Relaxed structures from a DFT study of one Au atom on free-standing monolayer h-BN with a four-atom hole (one N and its three neighbours) whose 6 rim atoms each carry one H

They can include metastable forms and reference structures, such as a clean host or a free molecule. Learned potentials proposed many of the starting structures, and made any amorphous part.

A slab (AuB33H6N35, net moment 1 μB), relaxed in r2SCAN+rVV10:
75
Lattice="14.9964 0 0 -7.4982 12.9873 0 0 0 14" pbc="T T F"
H 1.277 1.321 5.503
N 1.272 2.296 5.75
H 13.728 1.223 6.03
B 0.037 2.926 6.101
B 2.526 2.9 6.129
N 3.75 2.145 6.335
N -1.22 2.202 6.277
N 0.013 4.343 6.322
N 2.52 4.33 6.323
B 1.27 5.052 6.363
B 3.763 0.705 6.531
B 6.261 0.698 6.52
N 6.259 2.143 6.535
B 5.006 2.865 6.457
N 5.014 4.309 6.515
B -1.238 5.036 6.504
B 3.767 5.037 6.486
N 1.262 6.482 6.488
B 0.009 7.195 6.547
N -2.484 12.964 6.511
B 7.511 2.861 6.636
B 12.503 2.864 6.582
N -2.484 4.302 6.603
N -1.241 6.472 6.576
N 3.761 6.472 6.605
B 2.511 7.193 6.585
N 0.006 8.634 6.585
B -1.243 9.354 6.612
B 1.254 9.353 6.629
N -1.237 10.797 6.585
N 1.252 10.794 6.645
B -2.482 11.52 6.598
B 0.009 11.519 6.588
N 0.012 12.963 6.568
B 8.757 0.693 6.668
N 8.764 2.137 6.692
B 10.02 2.851 6.742
N 7.511 4.303 6.691
N 10.015 4.297 6.738
B 6.261 5.027 6.667
B 11.261 5.024 6.713
N 11.26 6.464 6.749
B -2.489 7.188 6.673
N -2.489 8.628 6.672
N 2.501 8.628 6.673
B -3.737 9.347 6.74
N -3.716 10.786 6.693
H 7.961 11.28 6.713
N 11.283 2.121 6.791
B 8.76 5.024 6.759
N 6.258 6.466 6.799
N 8.756 6.468 6.84
B 5.005 7.185 6.771
B 10.009 7.187 6.832
N -6.175 10.774 6.831
B -4.956 11.509 6.772
B 2.492 11.509 6.794
N -4.926 12.937 6.772
N 2.497 12.954 6.794
B 7.503 7.195 6.91
N 4.99 8.616 6.933
N 10.01 8.627 6.861
B 3.739 9.337 6.859
B 8.755 9.35 6.937
B 11.235 0.677 7.004
N 3.718 10.772 6.957
H 1.736 0.441 7.055
N 7.495 8.638 7.076
B 6.217 9.32 7.232
B 4.908 11.464 7.371
N 4.871 12.894 7.422
N 6.083 10.691 7.652
H 13.174 0.393 7.813
H 6.861 11.147 8.098
Au -0.279 1.906 8.497

A slab (B33H6N35), relaxed in r2SCAN+rVV10:
74
Lattice="14.9964 0 0 -7.4982 12.9873 0 0 0 14" pbc="T T F"
H 1.272 1.369 5.729
H 13.72 1.267 6.115
N 1.262 2.301 6.106
N -1.253 2.244 6.358
B 0.002 2.938 6.354
B 2.517 2.901 6.479
N 3.749 2.147 6.649
B 12.507 2.871 6.741
N 0.008 4.341 6.675
N 2.514 4.327 6.705
B 1.263 5.047 6.746
B 3.768 0.704 6.811
B 6.265 0.7 6.837
N 6.259 2.145 6.842
B 5.005 2.865 6.775
N 5.011 4.309 6.85
B -1.242 5.04 6.82
B 3.762 5.035 6.849
H 7.964 11.263 6.832
N -2.48 12.965 6.823
B 7.511 2.863 6.923
N -2.489 4.312 6.859
N -1.24 6.476 6.923
N 1.26 6.48 6.882
B 0.009 7.196 6.921
N -1.232 10.799 6.927
B -2.477 11.521 6.912
B 0.013 11.522 6.932
N 0.015 12.965 6.893
B 8.761 0.697 6.966
N 8.765 2.141 6.964
N 11.282 2.127 6.983
B 10.022 2.855 6.976
N 7.51 4.306 6.973
N 10.012 4.302 6.981
B 6.259 5.028 6.975
B 8.76 5.027 7.021
B 11.26 5.027 6.974
N 3.759 6.472 6.972
N 11.259 6.468 7.039
B -2.489 7.19 6.993
B 2.508 7.193 6.968
N -2.485 8.63 6.997
N 0.009 8.636 6.957
N 2.502 8.631 7.049
B -3.733 9.347 7.032
B -1.239 9.356 6.959
B 1.256 9.356 7.002
N -6.175 10.769 7.007
N -3.712 10.785 6.978
N 1.256 10.798 7.002
B -4.954 11.503 6.994
N -4.926 12.928 6.994
N 6.257 6.469 7.103
N 8.755 6.471 7.105
B 5.004 7.187 7.102
B 10.01 7.188 7.106
N 10.012 8.628 7.13
B 2.497 11.517 7.121
N 2.504 12.961 7.089
H 1.719 0.437 7.183
B 11.248 0.695 7.227
B 7.504 7.196 7.181
B 3.743 9.345 7.201
B 8.757 9.349 7.164
N 4.992 8.621 7.252
N 7.499 8.642 7.322
N 3.727 10.784 7.28
B 6.227 9.33 7.493
B 4.934 11.489 7.622
N 4.904 12.923 7.628
H 13.234 0.444 7.885
N 6.112 10.714 7.879
H 6.919 11.168 8.271
